Relaxed structures: Fm-3m CaS(100) on P4/nmm ThOS(001)

1 cell of CaS(100) on 1 of ThOS(001), with [01-1] along [100]; the film is strained by −1.3% and −1.3% in the plane and +0.7% along its normal. The learned potential PET-MAD placed the film on the substrate, for up to three pairs of terminations. DFT then relaxed up to 6 Å on each side of the interface, with the rest of the substrate held and the rest of the film rigid, and the same atoms of each slab alone.

The interface (7 Ca, 8 O, 15 S and 8 Th atoms), relaxed in r2SCAN+rVV10:
38
Lattice="3.9669 0 0 0 3.9669 0 0 0 60.48" pbc="T T F"
S 1.977 0.003 7.825
Th 3.966 1.981 8.954
O 0.002 0 10.284
O 1.986 1.984 10.285
Th 1.984 0.002 11.626
S 0 1.983 12.712
S 1.983 0 14.589
Th 0 1.983 15.676
O 0 0 17.027
O 1.983 1.983 17.027
Th 1.983 0 18.378
S 0 1.983 19.465
S 1.983 0 21.342
Th 0 1.983 22.429
O 0 0 23.78
O 1.983 1.983 23.78
Th 1.983 0 25.131
S 0 1.983 26.218
S 1.983 0 28.095
Th 3.966 1.983 29.182
O 0 0 30.524
O 1.984 1.983 30.524
Th 1.983 0 31.882
S 3.966 1.984 32.886
S 1.982 0.002 35.413
Ca 3.965 1.985 35.582
Ca 1.981 0.003 38.331
S 3.965 1.986 38.376
S 1.981 0.004 41.202
Ca 3.964 1.987 41.202
Ca 1.981 0.004 44.064
S 3.964 1.987 44.064
S 1.981 0.004 46.926
Ca 3.964 1.987 46.926
Ca 1.986 0.005 49.793
S 0 1.988 49.762
Ca 0.001 1.986 52.57
S 1.984 0.002 52.653

The strained slab of Fm-3m CaS(100) alone (7 Ca and 7 S atoms), relaxed in r2SCAN+rVV10:
14
Lattice="3.9669 0 0 0 3.9669 0 0 0 30.24" pbc="T T F"
S 1.979 0.004 6.531
Ca 3.962 1.987 6.625
Ca 1.979 0.004 9.394
S 3.962 1.988 9.416
S 1.978 0.006 12.257
Ca 3.962 1.989 12.257
Ca 1.978 0.006 15.119
S 3.962 1.989 15.119
S 1.978 0.006 17.98
Ca 3.962 1.989 17.98
Ca 1.984 0.007 20.847
S 3.965 1.99 20.816
Ca 3.965 1.988 23.624
S 1.982 0.005 23.708
